Relaxed structures from a DFT study of Co at the coincidence interface of Cu(111) with N-terminated WC-type TaN(0001)

They can include metastable forms and reference structures, such as a clean host or a free molecule. Learned potentials proposed many of the starting structures, and made any amorphous part.

A periodic cell (CoCu83N36Ta27, net moment 1.8 μB), relaxed in r2SCAN with the first 30 atoms held:
147
Lattice="7.5849 4.3791 0 -7.5849 4.3791 0 0 0 23.9352" pbc="T T T"
Ta 0.839 1.458 19.832
Ta -1.682 2.921 19.832
Ta 3.375 2.921 19.832
Ta -4.218 4.385 19.832
Ta 0.839 4.386 19.832
Ta 5.896 4.386 19.832
Ta -1.69 5.837 19.832
Ta 3.367 5.837 19.832
Ta 0.846 7.3 19.832
N -3.373 2.922 20.979
N 1.684 2.921 20.979
N -0.844 7.301 20.979
N -0.844 1.462 21.097
N -5.901 4.381 21.088
N -0.844 4.381 21.088
N 4.212 4.381 21.088
N -3.372 5.841 21.097
N 1.684 5.841 21.097
Cu 0.449 0.778 22.65
Cu -0.899 2.923 22.65
Cu 4.158 2.923 22.65
Cu -4.611 5.063 22.65
Cu 0.446 5.063 22.65
Cu 5.502 5.063 22.65
Cu -2.079 5.157 22.65
Cu 2.977 5.157 22.65
Cu 1.63 7.302 22.65
Cu -3.373 2.922 22.855
Cu 1.684 2.921 22.855
Cu -0.844 7.301 22.855
Cu -2.103 2.171 0.841
Cu 0.397 2.198 0.842
Cu 2.953 2.172 0.842
Cu -5.902 4.382 0.776
Cu -3.359 4.398 0.841
Cu -0.846 4.382 0.776
Cu 1.698 4.398 0.841
Cu 4.21 4.382 0.776
Cu 6.754 4.398 0.841
Cu -2.131 6.577 0.842
Cu 0.424 6.551 0.842
Cu 2.925 6.578 0.842
Cu -0.846 1.465 2.907
Cu 1.679 1.459 2.888
Cu -4.642 3.66 2.888
Cu -2.104 3.655 2.886
Cu 0.415 3.66 2.886
Cu 2.952 3.656 2.887
Cu 5.471 3.659 2.887
Cu -3.376 5.845 2.908
Cu -0.851 5.837 2.887
Cu 1.681 5.845 2.907
Cu 4.207 5.838 2.886
Cu 0.424 8.034 2.886
Cu 0.419 0.737 4.957
Cu -3.373 2.928 4.956
Cu -0.843 2.928 4.954
Cu 1.684 2.928 4.955
Cu 4.211 2.929 4.956
Cu -4.638 5.118 4.958
Cu -2.112 5.116 4.956
Cu 0.419 5.118 4.954
Cu 2.946 5.12 4.957
Cu 5.475 5.119 4.954
Cu -0.845 7.306 4.953
Cu 1.684 7.309 4.957
Cu -2.101 2.201 7.021
Cu 0.418 2.195 7.026
Cu 2.954 2.199 7.028
Cu -5.899 4.392 7.01
Cu -3.378 4.396 7.03
Cu -0.845 4.391 7
Cu 1.682 4.397 7.021
Cu 4.211 4.393 7.001
Cu 6.738 4.394 7.02
Cu -2.115 6.574 7.023
Cu 0.426 6.58 7.021
Cu 2.945 6.583 7.033
Cu -0.848 1.473 9.126
Cu 1.702 1.452 9.083
Cu -4.658 3.675 9.102
Cu -2.101 3.68 9.066
Cu 0.399 3.659 9.066
Cu 2.955 3.681 9.063
Cu 5.458 3.658 9.064
Cu -3.379 5.848 9.149
Cu -0.831 5.836 9.064
Cu 4.225 5.838 9.069
Cu 1.685 5.851 9.128
Cu 0.427 8.06 9.066
Cu -3.367 2.932 10.993
Cu 1.69 2.926 10.985
Cu -0.843 7.305 10.987
Cu 0.424 0.783 11.179
Cu -0.892 2.928 11.19
Cu 4.173 2.947 11.179
Cu 0.451 5.07 11.193
Cu 5.503 5.078 11.193
Cu -2.078 5.158 11.181
Cu 2.972 5.167 11.191
Cu 1.633 7.297 11.183
Co -4.624 5.094 11.347
N -5.87 4.389 12.739
N -0.848 4.383 12.743
N 4.217 4.378 12.745
N -0.838 1.459 12.752
N -3.393 5.821 12.75
N 1.688 5.847 12.75
N -3.369 2.92 12.867
N 1.691 2.915 12.857
N -0.84 7.295 12.862
Ta 0.839 1.457 14.015
Ta -1.677 2.923 14.01
Ta 3.378 2.924 14.015
Ta -4.211 4.376 14.028
Ta 0.84 4.387 14.009
Ta 5.899 4.383 14.01
Ta -1.688 5.837 14.013
Ta 3.367 5.835 14.01
Ta 0.847 7.301 14.013
N -0.843 1.462 15.501
N -3.37 2.92 15.51
N 1.685 2.922 15.504
N -5.902 4.382 15.504
N -0.843 4.382 15.499
N 4.214 4.382 15.5
N -3.371 5.843 15.505
N 1.685 5.842 15.5
N -0.842 7.3 15.505
Ta 0.843 1.462 16.922
Ta -1.686 2.921 16.922
Ta 3.37 2.921 16.922
Ta -4.214 4.381 16.927
Ta 0.842 4.381 16.921
Ta 5.899 4.381 16.921
Ta -1.685 5.841 16.922
Ta 3.371 5.841 16.922
Ta 0.842 7.3 16.922
N -0.843 1.462 18.343
N -3.372 2.921 18.337
N 1.685 2.922 18.337
N -5.901 4.381 18.343
N -0.844 4.381 18.342
N 4.213 4.381 18.341
N -3.371 5.841 18.344
N 1.685 5.841 18.343
N -0.844 7.301 18.337

A periodic cell (CoCu83N36Ta27, net moment 1.9 μB), relaxed in r2SCAN with the first 30 atoms held:
147
Lattice="7.5849 4.3791 0 -7.5849 4.3791 0 0 0 23.9352" pbc="T T T"
Ta 0.839 1.458 19.832
Ta -1.682 2.921 19.832
Ta 3.375 2.921 19.832
Ta -4.218 4.385 19.832
Ta 0.839 4.386 19.832
Ta 5.896 4.386 19.832
Ta -1.69 5.837 19.832
Ta 3.367 5.837 19.832
Ta 0.846 7.3 19.832
N -3.373 2.922 20.979
N 1.684 2.921 20.979
N -0.844 7.301 20.979
N -0.844 1.462 21.097
N -5.901 4.381 21.088
N -0.844 4.381 21.088
N 4.212 4.381 21.088
N -3.372 5.841 21.097
N 1.684 5.841 21.097
Cu 0.449 0.778 22.65
Cu -0.899 2.923 22.65
Cu 4.158 2.923 22.65
Cu -4.611 5.063 22.65
Cu 0.446 5.063 22.65
Cu 5.502 5.063 22.65
Cu -2.079 5.157 22.65
Cu 2.977 5.157 22.65
Cu 1.63 7.302 22.65
Cu -3.373 2.922 22.855
Cu 1.684 2.921 22.855
Cu -0.844 7.301 22.855
Cu -2.103 2.17 0.84
Cu 0.398 2.196 0.841
Cu 2.954 2.17 0.84
Cu -5.902 4.38 0.775
Cu -3.357 4.397 0.84
Cu -0.845 4.38 0.775
Cu 1.699 4.396 0.84
Cu 4.212 4.38 0.775
Cu 6.756 4.396 0.841
Cu 0.426 6.549 0.84
Cu -2.13 6.576 0.841
Cu 2.927 6.576 0.841
Cu -0.845 1.462 2.905
Cu 1.682 1.455 2.885
Cu -4.64 3.657 2.885
Cu -2.102 3.652 2.884
Cu 0.418 3.657 2.885
Cu 2.956 3.652 2.884
Cu 5.474 3.655 2.886
Cu -3.373 5.841 2.907
Cu -0.847 5.834 2.884
Cu 1.684 5.841 2.907
Cu 4.209 5.835 2.885
Cu 0.427 8.03 2.884
Cu 0.423 0.733 4.951
Cu -3.37 2.923 4.952
Cu -0.84 2.924 4.951
Cu 1.689 2.923 4.952
Cu 4.216 2.924 4.954
Cu -4.634 5.113 4.955
Cu -2.106 5.112 4.955
Cu 0.422 5.112 4.954
Cu 2.951 5.112 4.954
Cu 5.479 5.112 4.952
Cu -0.84 7.299 4.952
Cu 1.688 7.303 4.954
Cu -2.098 2.194 7.018
Cu 0.423 2.19 7.019
Cu 2.962 2.194 7.023
Cu -5.897 4.386 7.004
Cu -3.371 4.389 7.022
Cu -0.839 4.383 7.004
Cu 1.689 4.389 7.021
Cu 4.22 4.385 7.004
Cu 6.743 4.387 7.018
Cu -2.106 6.567 7.024
Cu 0.432 6.57 7.021
Cu 2.948 6.57 7.022
Cu 1.705 1.448 9.07
Co -0.839 1.464 9.119
Cu -4.652 3.649 9.07
Cu 5.46 3.649 9.07
Cu -2.097 3.675 9.069
Cu 0.406 3.651 9.067
Cu 2.96 3.674 9.069
Cu -3.366 5.844 9.133
Cu -0.824 5.828 9.07
Cu 1.69 5.843 9.131
Cu 4.23 5.828 9.066
Cu 0.433 8.051 9.065
Cu -3.364 2.921 10.99
Cu 1.684 2.923 10.99
Cu -0.838 7.309 10.99
Cu 0.454 0.779 11.196
Cu -0.892 2.926 11.196
Cu 4.159 2.92 11.196
Cu -4.598 5.065 11.196
Cu 0.454 5.071 11.195
Cu 5.507 5.067 11.197
Cu -2.076 5.166 11.196
Cu 2.977 5.159 11.195
Cu 1.639 7.3 11.195
N -5.9 4.385 12.749
N -0.843 4.384 12.749
N 4.214 4.384 12.749
N -0.844 1.464 12.76
N -3.372 5.843 12.758
N 1.684 5.843 12.757
N -3.373 2.925 12.867
N 1.687 2.924 12.867
N -0.844 7.301 12.867
Ta 0.841 1.458 14.013
Ta -1.681 2.923 14.013
Ta 3.376 2.923 14.014
Ta -4.216 4.386 14.014
Ta 0.84 4.385 14.013
Ta 5.897 4.386 14.013
Ta -1.688 5.838 14.014
Ta 3.369 5.837 14.013
Ta 0.848 7.303 14.013
N -0.843 1.462 15.504
N -3.372 2.922 15.508
N 1.685 2.922 15.508
N -5.9 4.382 15.502
N -0.843 4.382 15.502
N 4.213 4.382 15.502
N -3.372 5.842 15.504
N 1.685 5.842 15.503
N -0.843 7.301 15.508
Ta 0.842 1.463 16.923
Ta -1.687 2.922 16.923
Ta 3.37 2.922 16.923
Ta -4.214 4.381 16.923
Ta 0.842 4.382 16.923
Ta 5.899 4.381 16.923
Ta -1.686 5.842 16.923
Ta 3.371 5.842 16.923
Ta 0.842 7.301 16.923
N -0.844 1.462 18.343
N -3.372 2.922 18.337
N 1.685 2.922 18.337
N -5.9 4.381 18.342
N -0.844 4.382 18.342
N 4.213 4.382 18.342
N -3.372 5.841 18.343
N 1.685 5.841 18.343
N -0.844 7.301 18.337

A periodic cell (CoCu83N36Ta27, net moment 2 μB), relaxed in r2SCAN with the first 30 atoms held:
147
Lattice="7.5849 4.3791 0 -7.5849 4.3791 0 0 0 23.9352" pbc="T T T"
Ta 0.839 1.458 19.832
Ta -1.682 2.921 19.832
Ta 3.375 2.921 19.832
Ta -4.218 4.385 19.832
Ta 0.839 4.386 19.832
Ta 5.896 4.386 19.832
Ta -1.69 5.837 19.832
Ta 3.367 5.837 19.832
Ta 0.846 7.3 19.832
N -3.373 2.922 20.979
N 1.684 2.921 20.979
N -0.844 7.301 20.979
N -0.844 1.462 21.097
N -5.901 4.381 21.088
N -0.844 4.381 21.088
N 4.212 4.381 21.088
N -3.372 5.841 21.097
N 1.684 5.841 21.097
Cu 0.449 0.778 22.65
Cu -0.899 2.923 22.65
Cu 4.158 2.923 22.65
Cu -4.611 5.063 22.65
Cu 0.446 5.063 22.65
Cu 5.502 5.063 22.65
Cu -2.079 5.157 22.65
Cu 2.977 5.157 22.65
Cu 1.63 7.302 22.65
Cu -3.373 2.922 22.855
Cu 1.684 2.921 22.855
Cu -0.844 7.301 22.855
Cu -2.102 2.171 0.84
Cu 0.399 2.197 0.841
Cu 2.954 2.171 0.84
Cu -5.901 4.382 0.775
Cu -3.357 4.398 0.84
Cu -0.845 4.382 0.775
Cu 1.7 4.397 0.84
Cu 4.212 4.381 0.775
Cu 6.756 4.397 0.84
Cu 0.426 6.55 0.84
Cu -2.13 6.577 0.841
Cu 2.927 6.577 0.841
Cu -0.844 1.463 2.906
Cu 1.682 1.457 2.886
Cu -4.639 3.658 2.886
Cu -2.102 3.654 2.884
Cu 0.418 3.658 2.885
Cu 2.956 3.654 2.884
Cu 5.475 3.658 2.886
Cu -3.373 5.844 2.905
Cu -0.847 5.836 2.885
Cu 1.685 5.843 2.906
Cu 4.211 5.837 2.885
Cu 0.428 8.032 2.883
Cu 0.423 0.734 4.953
Cu -3.368 2.925 4.954
Cu -0.84 2.926 4.951
Cu 1.689 2.925 4.952
Cu 4.217 2.927 4.953
Cu -4.633 5.116 4.953
Cu -2.107 5.116 4.952
Cu 0.424 5.117 4.953
Cu 2.952 5.116 4.953
Cu 5.48 5.117 4.954
Cu -0.84 7.304 4.953
Cu 1.689 7.306 4.954
Cu -2.093 2.198 7.024
Cu 0.422 2.192 7.021
Cu 2.96 2.198 7.024
Cu -5.894 4.387 7.002
Cu -3.371 4.394 7.02
Cu -0.841 4.389 6.997
Cu 1.69 4.393 7.021
Cu 4.221 4.389 7.001
Cu 6.745 4.39 7.02
Cu -2.107 6.573 7.021
Cu 0.434 6.575 7.023
Cu 2.953 6.573 7.022
Cu -0.834 1.468 9.132
Cu 1.708 1.453 9.069
Cu -4.649 3.654 9.068
Cu -2.096 3.679 9.067
Co 0.409 3.658 9.066
Cu 2.965 3.678 9.068
Cu 5.465 3.654 9.067
Cu -3.362 5.847 9.133
Cu -0.822 5.835 9.066
Cu 1.694 5.85 9.134
Cu 4.237 5.832 9.068
Cu 0.435 8.059 9.068
Cu -3.365 2.927 10.989
Cu 1.693 2.929 10.995
Cu -0.836 7.308 10.989
Cu 0.457 0.787 11.192
Cu -0.886 2.925 11.196
Cu 4.17 2.925 11.196
Cu -4.596 5.072 11.195
Cu 0.461 5.07 11.199
Cu 5.514 5.07 11.195
Cu -2.071 5.163 11.193
Cu 2.982 5.162 11.191
Cu 1.641 7.308 11.196
N -5.9 4.385 12.749
N 4.214 4.385 12.749
N -0.844 1.463 12.757
N -0.842 4.385 12.752
N -3.372 5.842 12.756
N 1.684 5.843 12.758
N -3.372 2.923 12.865
N 1.687 2.922 12.87
N -0.844 7.302 12.866
Ta 0.84 1.458 14.014
Ta -1.68 2.922 14.013
Ta 3.377 2.922 14.013
Ta -4.216 4.385 14.013
Ta 0.84 4.385 14.016
Ta 5.897 4.385 14.013
Ta -1.688 5.837 14.014
Ta 3.368 5.836 14.013
Ta 0.847 7.301 14.013
N -0.843 1.462 15.503
N -3.371 2.921 15.508
N 1.685 2.921 15.509
N -5.9 4.381 15.502
N -0.843 4.381 15.503
N 4.213 4.381 15.502
N -3.372 5.841 15.503
N 1.685 5.841 15.503
N -0.843 7.301 15.508
Ta 0.842 1.462 16.923
Ta -1.687 2.921 16.923
Ta 3.37 2.921 16.923
Ta -4.214 4.381 16.922
Ta 0.842 4.381 16.923
Ta 5.899 4.381 16.923
Ta -1.686 5.841 16.923
Ta 3.371 5.841 16.923
Ta 0.842 7.301 16.923
N -0.844 1.462 18.343
N -3.372 2.921 18.337
N 1.685 2.922 18.337
N -5.9 4.381 18.342
N -0.844 4.381 18.343
N 4.213 4.381 18.342
N -3.372 5.841 18.343
N 1.685 5.841 18.344
N -0.844 7.301 18.337

A periodic cell (CoCu83N36Ta27, net moment 2.3 μB), relaxed in r2SCAN with the first 30 atoms held:
147
Lattice="7.5849 4.3791 0 -7.5849 4.3791 0 0 0 23.9352" pbc="T T T"
Ta 0.839 1.458 19.832
Ta -1.682 2.921 19.832
Ta 3.375 2.921 19.832
Ta -4.218 4.385 19.832
Ta 0.839 4.386 19.832
Ta 5.896 4.386 19.832
Ta -1.69 5.837 19.832
Ta 3.367 5.837 19.832
Ta 0.846 7.3 19.832
N -3.373 2.922 20.979
N 1.684 2.921 20.979
N -0.844 7.301 20.979
N -0.844 1.462 21.097
N -5.901 4.381 21.088
N -0.844 4.381 21.088
N 4.212 4.381 21.088
N -3.372 5.841 21.097
N 1.684 5.841 21.097
Cu 0.449 0.778 22.65
Cu -0.899 2.923 22.65
Cu 4.158 2.923 22.65
Cu -4.611 5.063 22.65
Cu 0.446 5.063 22.65
Cu 5.502 5.063 22.65
Cu -2.079 5.157 22.65
Cu 2.977 5.157 22.65
Cu 1.63 7.302 22.65
Cu -3.373 2.922 22.855
Cu 1.684 2.921 22.855
Cu -0.844 7.301 22.855
Cu -2.103 2.169 0.841
Cu 0.399 2.196 0.842
Cu 2.954 2.17 0.84
Cu -5.901 4.38 0.775
Cu -3.357 4.396 0.841
Cu -0.844 4.38 0.776
Cu 1.699 4.396 0.84
Cu 4.212 4.38 0.775
Cu 6.756 4.397 0.841
Cu 0.426 6.549 0.841
Cu -2.13 6.575 0.842
Cu 2.927 6.576 0.842
Cu -0.844 1.463 2.906
Cu 1.682 1.455 2.886
Cu -4.639 3.657 2.886
Cu -2.1 3.651 2.885
Cu 0.418 3.656 2.886
Cu 2.955 3.651 2.885
Cu 5.475 3.656 2.886
Cu -3.373 5.841 2.907
Cu -0.846 5.834 2.886
Cu 1.685 5.841 2.907
Cu 4.21 5.834 2.886
Cu 0.427 8.031 2.885
Cu 0.423 0.734 4.955
Cu -3.368 2.922 4.953
Cu -0.839 2.924 4.956
Cu 1.688 2.922 4.955
Cu 4.216 2.923 4.955
Cu -4.634 5.113 4.956
Cu -2.106 5.112 4.953
Cu 0.424 5.112 4.955
Cu 2.951 5.111 4.956
Cu 5.48 5.113 4.953
Cu -0.84 7.301 4.955
Cu 1.689 7.302 4.953
Cu -2.095 2.194 7.022
Cu 0.423 2.189 7.026
Cu 2.961 2.193 7.025
Cu -5.895 4.381 7.002
Cu -3.37 4.388 7.021
Cu -0.84 4.386 7.002
Cu 1.688 4.388 7.025
Cu 4.221 4.385 7.002
Cu 6.745 4.389 7.022
Cu -2.107 6.568 7.023
Cu 0.433 6.571 7.023
Cu 2.952 6.567 7.022
Cu 1.704 1.449 9.07
Cu -0.837 1.468 9.133
Cu -4.651 3.648 9.068
Cu 0.408 3.65 9.07
Cu -2.096 3.675 9.067
Cu 2.961 3.672 9.069
Cu 5.465 3.651 9.068
Cu -3.368 5.842 9.133
Cu -0.826 5.828 9.068
Cu 1.694 5.841 9.133
Cu 4.236 5.828 9.068
Cu 0.434 8.05 9.067
Cu -3.366 2.924 10.99
Co 1.691 2.924 11.023
Cu -0.838 7.303 10.989
Cu 0.447 0.778 11.188
Cu -0.891 2.925 11.196
Cu 4.171 2.918 11.188
Cu -4.605 5.066 11.196
Cu 0.456 5.073 11.188
Cu 5.513 5.068 11.194
Cu -2.077 5.161 11.194
Cu 2.984 5.158 11.196
Cu 1.637 7.299 11.194
N -5.894 4.375 12.749
N -0.854 4.384 12.749
N 4.219 4.394 12.749
N -0.851 1.464 12.759
N 1.685 2.924 12.85
N -3.368 5.837 12.759
N 1.688 5.849 12.76
N -3.372 2.924 12.866
N -0.843 7.303 12.867
Ta 0.839 1.455 14.013
Ta -1.678 2.923 14.011
Ta 3.38 2.924 14.013
Ta -4.217 4.388 14.012
Ta 0.838 4.389 14.014
Ta 5.899 4.382 14.016
Ta -1.686 5.842 14.016
Ta 3.367 5.835 14.012
Ta 0.843 7.302 14.015
N -0.842 1.462 15.502
N -3.371 2.922 15.507
N 1.685 2.922 15.502
N -5.9 4.383 15.501
N -0.842 4.382 15.501
N 4.213 4.381 15.501
N -3.372 5.843 15.502
N 1.684 5.841 15.502
N -0.843 7.301 15.512
Ta 0.843 1.463 16.922
Ta -1.687 2.922 16.922
Ta 3.37 2.922 16.922
Ta -4.214 4.382 16.922
Ta 0.842 4.381 16.922
Ta 5.899 4.382 16.923
Ta -1.686 5.842 16.923
Ta 3.37 5.842 16.922
Ta 0.842 7.301 16.923
N -0.843 1.463 18.343
N -3.372 2.922 18.337
N 1.685 2.922 18.337
N -5.9 4.382 18.342
N -0.844 4.381 18.342
N 4.212 4.382 18.342
N -3.372 5.841 18.343
N 1.685 5.841 18.343
N -0.844 7.301 18.337

A slab (CoCu84N36Ta27, net moment 2.3 μB), relaxed in r2SCAN with the first 30 atoms held:
148
Lattice="7.5849 4.3791 0 -7.5849 4.3791 0 0 0 35.15" pbc="T T F"
Ta 0.838 1.462 13.418
Ta -1.683 2.925 13.418
Ta 3.374 2.925 13.418
Ta -4.218 4.389 13.418
Ta 0.839 4.39 13.418
Ta 5.895 4.39 13.418
Ta -1.69 5.841 13.418
Ta 3.366 5.841 13.418
Ta 0.846 7.304 13.418
N -3.373 2.926 14.565
N 1.684 2.925 14.565
N -0.845 7.305 14.565
N -0.845 1.466 14.683
N -5.901 4.385 14.675
N -0.845 4.385 14.675
N 4.212 4.385 14.675
N -3.373 5.845 14.683
N 1.684 5.845 14.683
Cu 0.448 0.782 16.236
Cu -0.899 2.927 16.236
Cu 4.157 2.927 16.236
Cu -4.612 5.067 16.236
Cu 0.445 5.067 16.236
Cu 5.502 5.067 16.236
Cu -2.08 5.161 16.236
Cu 2.977 5.161 16.236
Cu 1.629 7.306 16.236
Cu -3.373 2.926 16.441
Cu 1.684 2.925 16.441
Cu -0.845 7.305 16.441
Co -0.001 0.004 5.532
N -0.841 1.458 6.429
N -5.908 4.385 6.429
N -0.841 7.31 6.43
N -3.385 2.904 6.462
N 1.677 2.912 6.489
N -0.82 4.384 6.462
N 4.227 4.384 6.489
N -3.385 5.865 6.463
N 1.677 5.856 6.489
Ta -1.7 2.947 7.538
Ta 3.371 2.922 7.502
Ta -4.191 4.385 7.538
Ta 0.836 4.386 7.503
Ta -1.7 5.824 7.538
Ta 3.371 5.849 7.503
Ta 0.843 1.47 7.615
Ta 5.893 4.386 7.615
Ta 0.843 7.301 7.616
N -0.845 1.465 9.097
N -3.369 2.934 9.099
N 1.68 2.921 9.109
N -5.902 4.386 9.097
N -0.854 4.386 9.099
N 4.218 4.386 9.109
N -3.369 5.837 9.099
N 1.68 5.851 9.109
N -0.845 7.306 9.098
Ta 0.842 1.467 10.518
Ta -1.688 2.927 10.504
Ta 3.369 2.925 10.503
Ta -4.215 4.385 10.504
Ta 0.84 4.385 10.503
Ta 5.896 4.385 10.518
Ta -1.688 5.844 10.504
Ta 3.369 5.846 10.503
Ta 0.841 7.304 10.518
N -0.846 1.467 11.933
N -3.374 2.925 11.921
N 1.685 2.928 11.924
N -5.9 4.385 11.933
N -0.843 4.385 11.926
N 4.209 4.385 11.929
N -3.374 5.846 11.927
N 1.685 5.842 11.93
N -0.846 7.303 11.927
Cu -5.903 4.384 18.298
Cu -0.846 4.385 18.298
Cu 4.211 4.384 18.298
Cu -2.104 2.175 18.366
Cu 0.397 2.2 18.365
Cu 2.953 2.175 18.366
Cu -3.359 4.401 18.365
Cu 1.698 4.401 18.365
Cu 6.754 4.401 18.365
Cu -2.131 6.579 18.365
Cu 0.424 6.554 18.366
Cu 2.926 6.579 18.365
Cu -0.847 1.466 20.435
Cu 1.679 1.458 20.411
Cu -4.643 3.66 20.411
Cu -2.104 3.656 20.411
Cu 0.413 3.66 20.411
Cu 2.953 3.656 20.411
Cu 5.47 3.66 20.411
Cu -3.375 5.845 20.435
Cu -0.85 5.837 20.411
Cu 1.681 5.845 20.435
Cu 4.207 5.837 20.411
Cu 0.425 8.035 20.411
Cu 0.419 0.735 22.487
Cu -3.374 2.926 22.473
Cu -0.846 2.928 22.486
Cu 1.683 2.926 22.474
Cu 4.211 2.928 22.486
Cu -4.64 5.115 22.486
Cu -2.109 5.115 22.486
Cu 0.417 5.115 22.486
Cu 2.947 5.114 22.486
Cu 5.473 5.115 22.486
Cu -0.845 7.305 22.474
Cu 1.683 7.307 22.486
Cu -2.111 2.196 24.548
Cu 0.419 2.197 24.549
Cu 2.946 2.196 24.548
Cu -3.374 4.385 24.548
Cu 1.682 4.385 24.549
Cu 6.739 4.385 24.549
Cu -2.109 6.576 24.549
Cu 0.418 6.576 24.548
Cu 2.948 6.576 24.549
Cu -5.903 4.386 24.551
Cu -0.846 4.386 24.551
Cu 4.21 4.386 24.551
Cu -0.844 1.468 26.608
Cu 1.684 1.467 26.609
Cu -4.637 3.657 26.609
Cu -2.109 3.657 26.609
Cu 0.42 3.657 26.609
Cu 2.948 3.657 26.609
Cu 5.477 3.657 26.609
Cu -3.372 5.847 26.608
Cu -0.844 5.847 26.609
Cu 1.684 5.847 26.608
Cu 4.212 5.846 26.609
Cu 0.42 8.036 26.609
Cu 0.418 0.737 28.65
Cu -3.374 2.926 28.65
Cu -0.846 2.927 28.651
Cu 1.683 2.926 28.65
Cu 4.211 2.927 28.651
Cu -4.638 5.116 28.65
Cu -2.11 5.116 28.65
Cu 0.418 5.116 28.65
Cu 2.947 5.116 28.65
Cu 5.475 5.116 28.651
Cu -0.845 7.306 28.65
Cu 1.683 7.306 28.65

A slab (CoCu83N36Ta27, net moment 1.9 μB), relaxed in r2SCAN with the first 30 atoms held:
147
Lattice="7.5849 4.3791 0 -7.5849 4.3791 0 0 0 35.15" pbc="T T F"
Ta 0.838 1.462 13.418
Ta -1.683 2.925 13.418
Ta 3.374 2.925 13.418
Ta -4.218 4.389 13.418
Ta 0.839 4.39 13.418
Ta 5.895 4.39 13.418
Ta -1.69 5.841 13.418
Ta 3.366 5.841 13.418
Ta 0.846 7.304 13.418
N -3.373 2.926 14.565
N 1.684 2.925 14.565
N -0.845 7.305 14.565
N -0.845 1.466 14.683
N -5.901 4.385 14.675
N -0.845 4.385 14.675
N 4.212 4.385 14.675
N -3.373 5.845 14.683
N 1.684 5.845 14.683
Cu 0.448 0.782 16.236
Cu -0.899 2.927 16.236
Cu 4.157 2.927 16.236
Cu -4.612 5.067 16.236
Cu 0.445 5.067 16.236
Cu 5.502 5.067 16.236
Cu -2.08 5.161 16.236
Cu 2.977 5.161 16.236
Cu 1.629 7.306 16.236
Cu -3.373 2.926 16.441
Cu 1.684 2.925 16.441
Cu -0.845 7.305 16.441
N -0.844 1.464 6.496
N -3.372 2.923 6.496
N 1.685 2.924 6.496
N -5.9 4.383 6.496
N -0.844 4.383 6.495
N 4.213 4.383 6.496
N -3.372 5.843 6.496
N 1.684 5.843 6.495
N -0.844 7.303 6.496
Ta 0.84 1.466 7.539
Ta -1.688 2.926 7.539
Ta 3.368 2.926 7.539
Ta -4.217 4.386 7.539
Ta 0.84 4.386 7.539
Ta 5.896 4.386 7.539
Ta -1.688 5.846 7.539
Ta 3.368 5.846 7.539
Ta 0.84 7.306 7.539
N -0.845 1.466 9.103
N -3.373 2.926 9.104
N 1.683 2.926 9.104
N -5.902 4.386 9.104
N -0.845 4.385 9.103
N 4.211 4.386 9.103
N -3.374 5.845 9.103
N 1.683 5.845 9.103
N -0.845 7.305 9.104
Ta 0.841 1.466 10.51
Ta -1.688 2.925 10.51
Ta 3.369 2.925 10.51
Ta -4.216 4.385 10.51
Ta 0.841 4.385 10.509
Ta 5.897 4.385 10.509
Ta -1.688 5.845 10.509
Ta 3.369 5.845 10.509
Ta 0.84 7.305 10.509
N -0.845 1.466 11.931
N -3.373 2.925 11.925
N 1.684 2.926 11.925
N -5.901 4.385 11.931
N -0.845 4.385 11.931
N 4.212 4.385 11.93
N -3.373 5.845 11.932
N 1.683 5.845 11.931
N -0.845 7.305 11.925
Cu -5.902 4.384 18.298
Cu -0.846 4.384 18.298
Cu 4.211 4.384 18.298
Cu -2.103 2.175 18.366
Cu 0.398 2.2 18.365
Cu 2.953 2.175 18.366
Cu -3.359 4.401 18.365
Cu 1.698 4.401 18.365
Cu 6.754 4.401 18.365
Cu -2.131 6.579 18.365
Cu 0.425 6.554 18.365
Cu 2.926 6.579 18.365
Cu -0.847 1.465 20.435
Cu 1.679 1.457 20.411
Cu -4.643 3.66 20.412
Cu -2.103 3.656 20.411
Cu 0.414 3.66 20.411
Cu 2.954 3.656 20.411
Cu 5.471 3.66 20.412
Cu -3.375 5.845 20.434
Cu -0.849 5.837 20.411
Cu 1.682 5.845 20.435
Cu 4.208 5.837 20.411
Cu 0.425 8.034 20.41
Cu 0.421 0.735 22.486
Cu -3.372 2.925 22.474
Cu -0.845 2.927 22.485
Cu 1.685 2.925 22.473
Cu 4.212 2.928 22.486
Cu -4.639 5.115 22.487
Cu -2.108 5.115 22.486
Cu 0.418 5.115 22.486
Cu 2.949 5.115 22.486
Cu 5.475 5.115 22.487
Cu -0.844 7.304 22.474
Cu 1.684 7.307 22.486
Cu 0.421 2.197 24.549
Cu -5.902 4.384 24.55
Cu -3.374 4.385 24.548
Cu 1.684 4.384 24.55
Cu 6.741 4.383 24.548
Cu -2.109 6.576 24.547
Cu 0.419 6.572 24.55
Cu 2.951 6.576 24.548
Cu -2.107 2.197 24.55
Cu 2.945 2.197 24.55
Cu -0.844 4.385 24.551
Cu 4.213 4.386 24.55
Cu -0.843 1.464 26.609
Cu 1.687 1.464 26.61
Cu -4.634 3.656 26.609
Cu -2.109 3.657 26.61
Co 0.422 3.656 26.626
Cu 2.953 3.657 26.611
Cu 5.479 3.656 26.609
Cu -3.372 5.847 26.607
Cu -0.844 5.848 26.61
Cu 1.688 5.848 26.61
Cu 4.216 5.847 26.608
Cu 0.422 8.034 26.608
Cu 0.421 0.735 28.648
Cu -2.109 5.116 28.648
Cu 2.95 5.116 28.649
Cu -3.375 2.924 28.653
Cu -0.848 2.924 28.657
Cu 1.689 2.923 28.657
Cu 4.216 2.924 28.653
Cu -4.633 5.114 28.653
Cu 0.42 5.12 28.657
Cu 5.474 5.114 28.653
Cu -0.843 7.308 28.652
Cu 1.685 7.309 28.653
